Relaxed structures from a DFT study of N on O's site next to N on O's site in ZnO (P63mc)

They can include metastable forms and reference structures, such as a clean host or a free molecule. Learned potentials proposed many of the starting structures, and made any amorphous part.

A periodic cell (N2O148Zn150, charge +2), relaxed in HSEsol:
300
Lattice="16.0773 0 0 -8.0386 13.9233 0 0 0 15.5023" pbc="T T T"
Zn 12.78 1.854 0
Zn -1.646 4.709 -0.002
Zn 1.608 4.659 0.02
Zn -4.798 10.158 0
Zn -3.227 12.982 0.028
Zn 6.441 12.983 0.031
Zn -0.422 2.094 0.205
Zn 3.728 2.15 0.226
Zn -6.436 12.485 0.59
O 0.005 1.823 2.039
O 3.192 1.814 2.006
O 6.406 1.844 1.959
O 12.874 1.845 1.962
O 9.642 1.852 1.96
O -1.591 4.617 1.961
O 1.604 4.62 1.978
O 4.797 4.61 1.954
O 8.031 4.634 1.956
O 11.256 4.635 1.957
O -3.22 7.425 1.961
O -0.003 7.417 1.956
O 3.215 7.415 1.956
O 6.431 7.423 1.96
O 9.644 7.422 1.96
O -4.839 10.238 1.972
O -1.615 10.205 1.958
O 1.606 10.206 1.961
O 4.826 10.205 1.959
O 8.05 10.24 1.97
O -3.254 12.985 1.994
O -0.012 12.991 1.958
O 3.222 12.991 1.959
O 6.464 12.987 1.996
Zn 1.597 0.793 2.571
Zn 8.04 0.92 2.586
Zn 11.246 0.92 2.587
Zn 6.431 3.71 2.583
Zn 9.644 3.711 2.582
Zn 12.857 3.71 2.585
Zn -1.611 6.494 2.582
Zn 1.605 6.502 2.58
Zn 4.822 6.491 2.579
Zn 8.038 6.491 2.584
Zn 11.252 6.491 2.585
Zn -3.217 9.281 2.585
Zn -0.002 9.277 2.58
Zn 3.214 9.277 2.58
Zn 6.429 9.281 2.584
Zn 9.643 9.266 2.589
Zn -4.869 12.084 2.621
Zn -1.609 12.053 2.583
Zn 1.606 12.064 2.578
Zn 4.82 12.054 2.584
Zn 8.077 12.085 2.624
Zn 4.849 0.894 2.658
Zn 14.432 0.9 2.66
Zn 0.007 3.724 2.654
Zn 3.194 3.721 2.654
O 1.607 0.891 4.52
O 8.034 0.923 4.543
O 11.255 0.923 4.545
O 6.429 3.707 4.54
O 9.644 3.708 4.542
O 12.86 3.707 4.543
O -1.609 6.49 4.541
O 1.607 6.492 4.54
O 4.821 6.488 4.537
O 8.037 6.494 4.544
O 11.253 6.494 4.545
O -3.219 9.282 4.543
O -0.003 9.277 4.541
O 3.215 9.277 4.541
O 6.431 9.281 4.541
O 9.644 9.275 4.544
O -1.611 12.06 4.542
O 1.606 12.065 4.54
O 4.823 12.06 4.543
O 4.816 0.923 4.594
O 14.47 0.922 4.6
O 0.001 3.696 4.595
O 3.21 3.693 4.591
O -4.845 12.07 4.554
O 8.056 12.07 4.557
Zn 0.012 1.838 5.201
Zn 3.198 1.836 5.205
Zn 6.444 1.861 5.179
Zn 9.644 1.853 5.164
Zn 12.845 1.861 5.183
Zn -1.623 4.643 5.177
Zn 4.835 4.642 5.173
Zn 8.04 4.638 5.165
Zn 11.25 4.639 5.166
Zn 1.605 4.656 5.187
Zn -3.217 7.422 5.165
Zn -0.003 7.424 5.164
Zn 3.215 7.424 5.163
Zn 6.429 7.422 5.163
Zn 9.645 7.416 5.172
Zn -4.826 10.191 5.169
Zn -1.606 10.202 5.169
Zn 1.606 10.207 5.159
Zn 4.819 10.202 5.169
Zn 8.038 10.191 5.169
Zn -6.433 12.988 5.24
Zn -3.207 12.974 5.175
Zn 0 12.988 5.166
Zn 3.212 12.988 5.166
Zn 6.418 12.975 5.179
O 6.439 1.86 7.136
O 9.646 1.855 7.127
O 12.855 1.859 7.141
O -1.619 4.643 7.135
O 4.835 4.645 7.13
O 8.039 4.64 7.128
O 11.252 4.64 7.128
O 1.605 4.651 7.14
O -3.218 7.425 7.128
O -0.003 7.425 7.126
O 3.216 7.424 7.125
O 6.433 7.426 7.126
O 9.646 7.426 7.134
O -4.828 10.2 7.127
O -1.612 10.208 7.131
O 1.607 10.208 7.123
O 4.826 10.208 7.131
O 8.042 10.2 7.126
O -3.211 12.981 7.129
O -0.003 12.992 7.129
O 3.216 12.991 7.129
O 6.425 12.982 7.132
O 0.014 1.843 7.177
O 3.202 1.844 7.179
O -6.431 13.001 7.197
Zn 4.848 0.91 7.729
Zn 8.047 0.922 7.749
Zn 11.246 0.921 7.75
Zn 14.447 0.912 7.734
Zn -0.007 3.732 7.73
Zn 3.221 3.737 7.723
Zn 9.646 3.711 7.745
Zn -1.611 6.504 7.748
Zn 4.825 6.505 7.747
Zn 8.039 6.496 7.746
Zn 11.253 6.495 7.747
Zn 0 9.282 7.744
Zn 3.213 9.282 7.743
Zn -4.8 12.042 7.746
Zn 8.014 12.042 7.745
Zn 1.607 12.062 7.744
Zn 1.606 0.926 7.826
Zn 6.439 3.716 7.756
Zn 12.852 3.715 7.758
Zn 1.607 6.514 7.753
Zn -3.215 9.277 7.753
Zn 6.429 9.277 7.753
Zn 9.646 9.275 7.764
Zn -1.599 12.058 7.761
Zn 4.812 12.058 7.76
O 4.866 0.902 9.698
O 8.049 0.921 9.714
O 11.248 0.92 9.714
O 14.436 0.905 9.706
O 6.432 3.712 9.722
O 9.647 3.714 9.711
O 12.863 3.711 9.724
O -0.006 3.752 9.7
O 3.224 3.764 9.691
O -1.61 6.509 9.714
O 1.607 6.511 9.716
O 4.826 6.513 9.712
O 8.041 6.498 9.713
O 11.252 6.497 9.713
O -3.216 9.282 9.719
O -0.001 9.286 9.708
O 3.215 9.287 9.707
O 6.431 9.285 9.718
O 9.646 9.291 9.732
O -4.789 12.041 9.707
O 8.004 12.041 9.706
O -1.609 12.066 9.725
O 1.607 12.065 9.709
O 4.822 12.066 9.724
O 1.611 0.932 9.862
Zn -0.11 1.919 10.244
Zn 3.334 1.927 10.214
Zn -6.432 12.867 10.241
Zn 6.462 1.858 10.332
Zn 9.649 1.86 10.325
Zn 12.835 1.857 10.333
Zn 8.045 4.644 10.331
Zn 11.25 4.644 10.332
Zn -1.625 4.666 10.335
Zn 1.608 4.664 10.328
Zn 4.844 4.67 10.332
Zn -3.221 7.426 10.328
Zn -0.002 7.437 10.329
Zn 3.216 7.437 10.327
Zn 6.438 7.429 10.326
Zn 9.647 7.424 10.331
Zn -1.604 10.207 10.332
Zn 1.607 10.21 10.325
Zn 4.818 10.208 10.331
Zn 0.005 12.988 10.331
Zn 3.21 12.988 10.332
Zn -4.814 10.191 10.361
Zn 8.029 10.192 10.362
Zn -3.207 12.982 10.362
Zn 6.42 12.981 10.359
Zn 1.628 0.943 12.087
O 3.274 1.902 12.214
O -6.432 12.962 12.235
O -0.025 1.877 12.254
O 6.441 1.859 12.302
O 9.652 1.859 12.29
O 12.864 1.855 12.302
O -1.609 4.646 12.304
O 1.608 4.639 12.302
O 8.043 4.643 12.299
O 11.256 4.642 12.3
O 4.835 4.656 12.302
O -3.221 7.431 12.295
O 0.001 7.429 12.296
O 3.213 7.43 12.294
O 6.441 7.436 12.293
O 9.648 7.431 12.299
O -4.827 10.228 12.332
O -1.61 10.217 12.3
O 1.606 10.212 12.29
O 4.824 10.216 12.299
O 8.044 10.231 12.332
O -3.25 12.997 12.339
O -0.008 12.988 12.299
O 3.222 12.988 12.3
O 6.46 12.991 12.333
Zn 4.839 0.937 12.902
Zn 8.055 0.92 12.897
Zn 11.249 0.921 12.9
Zn 14.463 0.927 12.909
Zn -0.003 3.727 12.902
Zn 3.227 3.737 12.891
Zn 6.44 3.718 12.909
Zn 9.649 3.712 12.91
Zn 12.858 3.714 12.912
Zn -1.61 6.512 12.902
Zn 1.607 6.508 12.91
Zn 4.829 6.522 12.897
Zn 8.041 6.5 12.909
Zn 11.254 6.498 12.91
Zn -3.21 9.282 12.908
Zn 0.001 9.288 12.908
Zn 3.212 9.289 12.907
Zn 6.426 9.288 12.907
Zn 9.646 9.276 12.924
Zn -1.615 12.068 12.921
Zn 1.607 12.063 12.909
Zn 4.828 12.066 12.921
Zn -4.853 12.07 12.977
Zn 8.066 12.076 12.974
N 2.154 0.634 14.365
O 4.884 0.927 14.89
O 8.074 0.904 14.865
O 11.234 0.907 14.867
O 14.424 0.921 14.888
O -0.012 3.739 14.885
O 3.233 3.744 14.876
O 6.422 3.707 14.887
O 9.646 3.708 14.879
O 12.87 3.707 14.887
O -1.609 6.525 14.87
O 1.608 6.491 14.88
O 4.826 6.538 14.867
O 8.035 6.497 14.878
O 11.256 6.496 14.879
O -3.204 9.282 14.877
O 0.002 9.287 14.874
O 3.212 9.289 14.874
O 6.422 9.29 14.877
O 9.645 9.281 14.897
O -1.632 12.073 14.891
O 1.609 12.06 14.876
O 4.848 12.073 14.892
N 1.334 0.938 15.02
O -4.892 12.075 14.975
O 8.111 12.092 14.968
Zn 6.539 1.854 15.5
Zn 9.655 1.856 15.5
Zn 8.047 4.645 15.495
Zn 11.249 4.643 15.496
Zn 4.868 4.728 15.494
Zn -3.222 7.43 15.5
Zn 0.005 7.439 15.495
Zn 3.207 7.443 15.495
Zn 6.442 7.439 15.5
Zn 9.646 7.411 15.499
Zn -1.597 10.21 15.498
Zn 1.607 10.209 15.5
Zn 4.811 10.211 15.499
Zn 8.016 10.169 15.498
Zn 0.002 12.975 15.496
Zn 3.215 12.978 15.496

A periodic cell (N2O148Zn150, charge -1, net moment 1 μB), relaxed in HSEsol:
300
Lattice="16.0773 0 0 -8.0386 13.9233 0 0 0 15.5023" pbc="T T T"
Zn 0 1.858 0.002
Zn 3.215 1.858 0
Zn 9.647 1.856 -0.001
Zn 12.86 1.857 0
Zn 8.038 4.643 -0.002
Zn 11.254 4.642 0
Zn 9.645 7.425 0
Zn -4.823 10.211 0.002
Zn -6.433 12.995 0.005
Zn -3.216 12.995 0
O 1.603 4.634 1.95
O -0.007 7.423 1.938
O 3.21 7.416 1.925
O 6.427 7.427 1.946
O -1.617 10.211 1.95
O 1.596 10.212 1.925
O 4.815 10.207 1.917
O 3.214 12.993 1.947
O -0.006 1.851 1.967
O 3.211 1.853 1.965
O 6.428 1.856 1.963
O 9.645 1.855 1.964
O 12.858 1.854 1.965
O -1.612 4.639 1.961
O 4.82 4.638 1.954
O 8.036 4.642 1.964
O 11.251 4.641 1.965
O -3.22 7.425 1.961
O 9.642 7.425 1.965
O -4.832 10.209 1.967
O 8.029 10.208 1.96
O -6.439 12.992 1.97
O -3.221 12.994 1.964
O -0.005 12.995 1.954
O 6.423 12.989 1.96
Zn 3.21 9.28 2.534
Zn 1.602 0.925 2.587
Zn 4.82 0.927 2.584
Zn 8.037 0.925 2.58
Zn 11.252 0.918 2.582
Zn 14.462 0.917 2.586
Zn -0.003 3.71 2.579
Zn 3.212 3.714 2.576
Zn 6.427 3.714 2.58
Zn 9.643 3.712 2.584
Zn 12.859 3.71 2.584
Zn -1.608 6.498 2.576
Zn 1.604 6.497 2.556
Zn 4.819 6.501 2.564
Zn 8.028 6.502 2.582
Zn 11.249 6.498 2.584
Zn -3.22 9.282 2.579
Zn -0.003 9.28 2.556
Zn 6.41 9.286 2.577
Zn 9.632 9.283 2.586
Zn 4.815 12.048 2.577
Zn -4.83 12.065 2.587
Zn -1.609 12.065 2.576
Zn 1.608 12.063 2.565
Zn 8.026 12.061 2.589
O 4.819 0.926 4.547
O 8.035 0.927 4.544
O 11.25 0.919 4.545
O 14.459 0.912 4.549
O -0.009 3.703 4.543
O 3.211 3.709 4.54
O 6.427 3.711 4.543
O 9.642 3.711 4.547
O 12.856 3.708 4.548
O -1.617 6.493 4.54
O 1.588 6.483 4.516
O 4.822 6.495 4.525
O 8.028 6.5 4.545
O 11.246 6.497 4.548
O -3.23 9.281 4.543
O -0.023 9.273 4.516
O 3.18 9.262 4.482
O 6.397 9.285 4.532
O 9.627 9.283 4.549
O 4.809 12.037 4.532
O -1.614 12.066 4.54
O 1.604 12.068 4.525
O 1.601 0.922 4.55
O -4.832 12.066 4.55
O 8.024 12.059 4.552
Zn 3.201 7.42 5.13
Zn 1.595 10.202 5.13
Zn -0.013 1.845 5.167
Zn 12.856 1.848 5.169
Zn 3.209 1.855 5.166
Zn 6.428 1.856 5.166
Zn 9.646 1.85 5.166
Zn -1.612 4.638 5.164
Zn 1.6 4.638 5.159
Zn 4.818 4.647 5.161
Zn 8.032 4.645 5.166
Zn 11.249 4.639 5.167
Zn -3.221 7.425 5.164
Zn -0.003 7.425 5.156
Zn 6.417 7.439 5.178
Zn 9.635 7.426 5.169
Zn -4.841 10.206 5.167
Zn -1.615 10.207 5.159
Zn 4.759 10.174 5.232
Zn 8.001 10.198 5.18
Zn -6.448 12.986 5.171
Zn -3.221 12.991 5.166
Zn 0.001 12.989 5.161
Zn 3.22 12.977 5.178
Zn 6.401 12.97 5.18
O -0.004 1.855 7.13
O 3.211 1.853 7.129
O 6.428 1.855 7.129
O 9.642 1.862 7.129
O 12.859 1.865 7.132
O -1.61 4.642 7.129
O 1.599 4.628 7.121
O 4.821 4.637 7.122
O 8.04 4.635 7.129
O 11.254 4.642 7.132
O -3.217 7.425 7.129
O -0.009 7.421 7.119
O 3.188 7.382 7.076
O 6.447 7.406 7.133
O 9.652 7.42 7.132
O -4.827 10.209 7.13
O -1.624 10.211 7.121
O 1.556 10.209 7.076
O 8.046 10.198 7.139
O -6.441 12.99 7.135
O -3.222 12.994 7.129
O -0.005 12.996 7.122
O 3.206 13.02 7.133
O 6.423 13.009 7.139
N 4.801 10.199 7.182
Zn 1.601 0.923 7.747
Zn 4.821 0.927 7.746
Zn 8.039 0.924 7.745
Zn -0.004 3.709 7.749
Zn 3.214 3.715 7.742
Zn 6.427 3.717 7.745
Zn -1.608 6.498 7.749
Zn 1.601 6.49 7.744
Zn 4.813 6.516 7.731
Zn -3.222 9.282 7.749
Zn -0.011 9.281 7.744
Zn 3.192 9.27 7.729
Zn -4.832 12.064 7.747
Zn -1.607 12.066 7.742
Zn 1.618 12.05 7.731
Zn 8.015 12.054 7.749
Zn 11.251 0.932 7.755
Zn 14.462 0.926 7.754
Zn 9.645 3.713 7.751
Zn 12.861 3.715 7.753
Zn 8.04 6.494 7.755
Zn 11.255 6.497 7.753
Zn 6.386 9.295 7.776
Zn 9.64 9.278 7.754
Zn 4.811 12.023 7.776
O 1.611 0.932 9.714
O 4.823 0.929 9.713
O 8.035 0.94 9.711
O 11.255 0.947 9.72
O 14.48 0.951 9.72
O 0.003 3.717 9.714
O 3.217 3.704 9.709
O 6.439 3.705 9.711
O 9.651 3.717 9.717
O 12.867 3.722 9.718
O -1.598 6.504 9.714
O 1.613 6.481 9.706
O 4.851 6.461 9.696
O 8.055 6.49 9.72
O 11.263 6.499 9.718
O -3.211 9.284 9.714
O -0.012 9.296 9.706
N 3.247 9.301 9.669
O 9.671 9.281 9.719
O -4.819 12.069 9.714
O -1.615 12.074 9.709
O 1.59 12.11 9.696
O 8.055 12.077 9.718
O 6.492 9.278 9.755
O 4.849 12.123 9.755
Zn 0.009 1.866 10.336
Zn 3.217 1.856 10.332
Zn 6.43 1.856 10.332
Zn 9.645 1.859 10.332
Zn 12.866 1.861 10.334
Zn -1.6 4.649 10.33
Zn 1.616 4.643 10.328
Zn 4.827 4.631 10.325
Zn 8.039 4.64 10.332
Zn 11.257 4.644 10.334
Zn -3.205 7.43 10.33
Zn 0.026 7.442 10.313
Zn 6.432 7.427 10.32
Zn 9.651 7.428 10.334
Zn 3.252 7.467 10.259
Zn -4.812 10.215 10.336
Zn -1.603 10.218 10.328
Zn 1.661 10.223 10.259
Zn 4.821 10.21 10.295
Zn 8.065 10.221 10.34
Zn -6.424 13 10.334
Zn -3.216 12.998 10.332
Zn -0.008 13.005 10.325
Zn 3.216 12.997 10.32
Zn 6.452 13.014 10.34
O 0.007 1.864 12.303
O 3.218 1.856 12.299
O 6.431 1.857 12.3
O 9.645 1.862 12.3
O 12.865 1.864 12.302
O -1.605 4.644 12.298
O 1.611 4.638 12.295
O 4.827 4.634 12.294
O 8.042 4.639 12.3
O 11.257 4.643 12.301
O -3.212 7.428 12.298
O 0.003 7.428 12.284
O 3.224 7.419 12.261
O 6.441 7.419 12.295
O 9.654 7.426 12.302
O -4.814 10.214 12.303
O -1.61 10.216 12.295
O 1.606 10.222 12.261
O 4.853 10.229 12.303
O 8.064 10.22 12.31
O -6.422 13.001 12.302
O -3.215 12.999 12.299
O -0.005 13.003 12.294
O 3.214 13.008 12.295
O 6.451 13.014 12.31
Zn 3.229 9.291 12.844
Zn 1.61 0.931 12.92
Zn 4.824 0.93 12.917
Zn 8.04 0.931 12.915
Zn 11.256 0.933 12.912
Zn 14.474 0.94 12.922
Zn 0.003 3.72 12.916
Zn 3.218 3.714 12.912
Zn 6.433 3.714 12.915
Zn 9.649 3.715 12.918
Zn 12.865 3.718 12.918
Zn -1.599 6.504 12.906
Zn 1.621 6.507 12.883
Zn 4.823 6.501 12.889
Zn 8.043 6.498 12.912
Zn 11.26 6.499 12.917
Zn -3.209 9.283 12.916
Zn 0.014 9.291 12.883
Zn 6.444 9.284 12.889
Zn 9.658 9.282 12.922
Zn -4.82 12.069 12.92
Zn -1.606 12.07 12.912
Zn 1.61 12.066 12.89
Zn 4.831 12.079 12.889
Zn 8.046 12.072 12.922
O 3.213 9.282 14.832
O 1.608 0.929 14.887
O 4.822 0.929 14.884
O 8.038 0.931 14.882
O 11.253 0.934 14.879
O 14.47 0.933 14.888
O -0.002 3.713 14.882
O 3.216 3.711 14.878
O 6.432 3.712 14.882
O 9.647 3.714 14.885
O 12.861 3.715 14.884
O -1.61 6.497 14.874
O 1.606 6.496 14.856
O 4.826 6.494 14.861
O 8.043 6.495 14.879
O 11.255 6.497 14.884
O -3.217 9.282 14.882
O -0.003 9.284 14.856
O 6.439 9.28 14.864
O 9.65 9.281 14.888
O -4.824 12.068 14.887
O -1.61 12.07 14.878
O 1.606 12.072 14.861
O 4.824 12.076 14.864
O 8.041 12.069 14.888
Zn 6.431 1.857 15.5
Zn -1.608 4.644 15.498
Zn 1.609 4.646 15.487
Zn 4.823 4.645 15.49
Zn -3.214 7.426 15.498
Zn 0.003 7.429 15.474
Zn 3.217 7.432 15.46
Zn 6.429 7.429 15.483
Zn -1.604 10.21 15.487
Zn 1.613 10.21 15.46
Zn 4.822 10.211 15.452
Zn 8.035 10.209 15.497
Zn 0.003 12.994 15.491
Zn 3.216 12.994 15.483
Zn 6.427 12.994 15.497

A periodic cell (N2O148Zn150, charge -2), relaxed in HSEsol:
300
Lattice="16.0773 0 0 -8.0386 13.9233 0 0 0 15.5023" pbc="T T T"
Zn 6.437 1.861 0.001
Zn 9.644 1.859 0.005
Zn 12.845 1.865 0.005
Zn -1.623 4.645 0.004
Zn 8.038 4.639 0.005
Zn 11.246 4.637 0.006
Zn -3.221 7.412 0.004
Zn 9.644 7.408 0.005
O -0.043 1.886 1.995
O 3.243 1.882 1.982
O 6.453 1.87 1.972
O 9.647 1.86 1.973
O 12.84 1.863 1.974
O 8.041 4.641 1.973
O 11.247 4.638 1.974
O -1.623 4.652 1.973
O 1.605 4.653 1.959
O 4.834 4.657 1.969
O -3.215 7.408 1.973
O 0 7.427 1.964
O 3.216 7.43 1.966
O 6.43 7.424 1.968
O 9.64 7.405 1.974
O -4.82 10.16 1.995
O -1.6 10.204 1.959
O 1.611 10.21 1.966
O 4.818 10.209 1.963
O 8.03 10.195 1.961
O -6.449 12.986 2.014
O -3.181 13.007 1.982
O 0.018 12.998 1.969
O 3.213 12.997 1.968
O 6.413 12.997 1.961
Zn 1.602 0.938 2.483
Zn -4.818 12.059 2.483
Zn 8.035 12.066 2.549
Zn 4.827 0.931 2.555
Zn 8.039 0.925 2.583
Zn 11.247 0.925 2.588
Zn 14.46 0.928 2.569
Zn -0.004 3.725 2.572
Zn 3.216 3.72 2.561
Zn 6.428 3.716 2.583
Zn 9.643 3.712 2.591
Zn 12.859 3.714 2.587
Zn -1.604 6.501 2.586
Zn 1.608 6.499 2.574
Zn 4.822 6.504 2.584
Zn 8.032 6.495 2.588
Zn 11.252 6.496 2.587
Zn -3.207 9.274 2.572
Zn 0 9.283 2.574
Zn 3.216 9.283 2.582
Zn 6.429 9.284 2.574
Zn 9.64 9.275 2.569
Zn -1.602 12.066 2.561
Zn 1.612 12.064 2.584
Zn 4.823 12.066 2.574
O 1.604 0.942 4.501
O 4.835 0.936 4.538
O 14.453 0.928 4.545
O -0.005 3.731 4.547
O 3.217 3.733 4.539
O 1.608 6.506 4.545
O -3.203 9.271 4.547
O 0.007 9.28 4.545
O 6.421 9.277 4.545
O 9.636 9.269 4.545
O -4.814 12.058 4.501
O -1.591 12.06 4.538
O 4.813 12.062 4.545
O 8.02 12.057 4.533
O 8.045 0.928 4.552
O 11.248 0.927 4.556
O 6.433 3.719 4.552
O 9.644 3.713 4.559
O 12.856 3.715 4.555
O -1.605 6.5 4.554
O 4.822 6.504 4.553
O 8.033 6.494 4.556
O 11.252 6.493 4.555
O 3.214 9.282 4.551
O 1.612 12.064 4.553
Zn 0.002 1.856 5.116
Zn 3.21 1.858 5.108
Zn -4.824 10.214 5.116
Zn 8.035 10.211 5.146
Zn -6.426 12.999 5.072
Zn -3.218 12.991 5.108
Zn 6.429 12.994 5.146
Zn 6.431 1.857 5.156
Zn 9.644 1.856 5.175
Zn 12.858 1.857 5.165
Zn -1.611 4.643 5.166
Zn 1.608 4.645 5.154
Zn 4.822 4.644 5.162
Zn 8.036 4.641 5.175
Zn 11.251 4.641 5.175
Zn -3.216 7.424 5.166
Zn 0.001 7.427 5.168
Zn 3.214 7.427 5.169
Zn 6.429 7.428 5.171
Zn 9.644 7.424 5.165
Zn -1.605 10.21 5.154
Zn 1.607 10.21 5.169
Zn 4.823 10.211 5.167
Zn 0.001 12.994 5.162
Zn 3.216 12.994 5.171
O -0.009 1.862 7.091
O 3.218 1.864 7.083
O 6.438 1.861 7.122
O 9.646 1.857 7.14
O 12.854 1.859 7.13
O -1.614 4.645 7.131
O 1.607 4.648 7.12
O 4.826 4.646 7.128
O 8.038 4.642 7.14
O 11.251 4.64 7.14
O -3.216 7.42 7.131
O 0.001 7.427 7.135
O 3.214 7.428 7.136
O 6.429 7.427 7.137
O 9.644 7.419 7.13
O -4.823 10.202 7.09
O -1.603 10.208 7.12
O 1.608 10.21 7.136
O 4.821 10.21 7.134
O 8.033 10.205 7.113
O -6.434 12.994 7.057
O -3.208 12.994 7.083
O 0.005 12.996 7.128
O 3.214 12.994 7.137
O 6.422 12.994 7.113
Zn 1.608 0.924 7.682
Zn 4.816 0.925 7.706
Zn 14.474 0.928 7.726
Zn 0.001 3.708 7.73
Zn 3.213 3.706 7.73
Zn -3.219 9.287 7.73
Zn 9.648 9.287 7.726
Zn -4.827 12.07 7.682
Zn -1.615 12.069 7.73
Zn 8.046 12.072 7.707
Zn 8.033 0.927 7.753
Zn 11.254 0.927 7.757
Zn 6.426 3.71 7.753
Zn 9.644 3.712 7.76
Zn 12.862 3.712 7.755
Zn -1.608 6.498 7.756
Zn 1.607 6.495 7.756
Zn 4.822 6.497 7.757
Zn 8.037 6.5 7.758
Zn 11.253 6.5 7.755
Zn -0.004 9.284 7.756
Zn 3.216 9.283 7.758
Zn 6.434 9.287 7.754
Zn 1.605 12.067 7.757
Zn 4.828 12.069 7.754
O 1.607 0.933 9.637
O -4.82 12.066 9.637
O 4.823 0.929 9.664
O 8.035 0.928 9.715
O 11.253 0.928 9.72
O 14.465 0.925 9.686
O 0 3.718 9.689
O 3.213 3.716 9.69
O 6.428 3.711 9.715
O 9.644 3.713 9.723
O 12.861 3.712 9.717
O -1.609 6.498 9.718
O 1.607 6.497 9.719
O 4.822 6.498 9.72
O 8.037 6.498 9.72
O 11.252 6.498 9.717
O -3.212 9.281 9.689
O -0.002 9.283 9.719
O 3.216 9.283 9.722
O 6.432 9.284 9.716
O 9.641 9.282 9.686
O -1.607 12.064 9.69
O 1.607 12.068 9.72
O 4.825 12.068 9.716
O 8.034 12.065 9.665
Zn 0.013 1.847 10.304
Zn 3.207 1.843 10.305
Zn 6.411 1.846 10.335
Zn 9.641 1.853 10.341
Zn 12.873 1.851 10.337
Zn -1.6 4.636 10.338
Zn 1.607 4.629 10.337
Zn 4.812 4.633 10.338
Zn 8.032 4.64 10.341
Zn 11.255 4.643 10.341
Zn -3.217 7.437 10.338
Zn -0.002 7.425 10.343
Zn 3.214 7.424 10.344
Zn 6.431 7.43 10.342
Zn 9.646 7.44 10.337
Zn -4.826 10.227 10.304
Zn -1.619 10.217 10.337
Zn 1.604 10.211 10.344
Zn 4.828 10.214 10.343
Zn 8.049 10.226 10.331
Zn -6.422 13.001 10.283
Zn -3.232 12.995 10.305
Zn -0.013 12.991 10.338
Zn 3.218 12.994 10.342
Zn 6.449 12.997 10.331
O -0.013 1.864 12.238
O 3.224 1.857 12.24
O -4.824 10.197 12.238
O -6.431 12.996 12.202
O -3.211 13.003 12.24
O 6.424 1.853 12.292
O 9.643 1.854 12.302
O 12.861 1.855 12.296
O -1.607 4.642 12.296
O 1.607 4.636 12.295
O 4.818 4.641 12.297
O 8.034 4.641 12.302
O 11.252 4.641 12.303
O -3.216 7.428 12.296
O 0.001 7.427 12.305
O 3.213 7.426 12.305
O 6.428 7.43 12.303
O 9.644 7.427 12.296
O -1.613 10.214 12.295
O 1.606 10.209 12.305
O 4.825 10.212 12.304
O 8.045 10.217 12.287
O -0.003 12.992 12.297
O 3.217 12.992 12.303
O 6.439 12.998 12.287
Zn 4.791 0.91 12.932
Zn 8.023 0.925 12.919
Zn 11.258 0.928 12.921
Zn 14.498 0.935 12.925
Zn 0.004 3.682 12.928
Zn 3.209 3.675 12.928
Zn 6.42 3.703 12.919
Zn 9.642 3.712 12.92
Zn 12.867 3.71 12.919
Zn -1.612 6.496 12.921
Zn 1.605 6.484 12.926
Zn 4.822 6.492 12.923
Zn 8.04 6.502 12.921
Zn 11.253 6.505 12.919
Zn -3.241 9.303 12.928
Zn -0.014 9.288 12.926
Zn 3.218 9.284 12.926
Zn 6.449 9.296 12.923
Zn 9.665 9.305 12.925
Zn -1.644 12.081 12.928
Zn 1.602 12.07 12.923
Zn 4.843 12.077 12.923
Zn 8.086 12.095 12.929
Zn 1.607 0.907 12.991
Zn -4.843 12.078 12.991
O 8.053 0.935 14.882
O 11.24 0.93 14.884
O 14.415 0.946 14.88
N 1.572 0.951 14.893
O 4.869 0.956 14.883
O 3.239 3.742 14.882
O 6.443 3.723 14.882
O 9.643 3.712 14.885
O 12.845 3.719 14.883
O -0.035 3.753 14.881
O -1.61 6.497 14.883
O 1.607 6.496 14.889
O 4.828 6.507 14.886
O 8.032 6.486 14.884
O 11.25 6.481 14.883
O -3.199 9.233 14.881
O 9.633 9.228 14.88
O -0.002 9.284 14.889
O 3.217 9.284 14.889
O 6.431 9.277 14.885
N -4.822 12.026 14.893
O 7.994 12.042 14.872
O -1.571 12.074 14.882
O 1.618 12.068 14.886
O 4.818 12.071 14.885
Zn -6.359 13.037 15.441
Zn 0.026 1.839 15.485
Zn 3.163 1.807 15.464
Zn 1.606 4.61 15.484
Zn 4.829 4.642 15.5
Zn -0.004 7.424 15.495
Zn 3.214 7.422 15.498
Zn 6.436 7.431 15.501
Zn -4.826 10.242 15.485
Zn -1.637 10.226 15.484
Zn 1.603 10.212 15.498
Zn 4.834 10.218 15.494
Zn 8.067 10.22 15.486
Zn -3.285 12.976 15.464
Zn 0.003 13.001 15.5
Zn 3.222 12.998 15.501
Zn 6.453 13.017 15.485
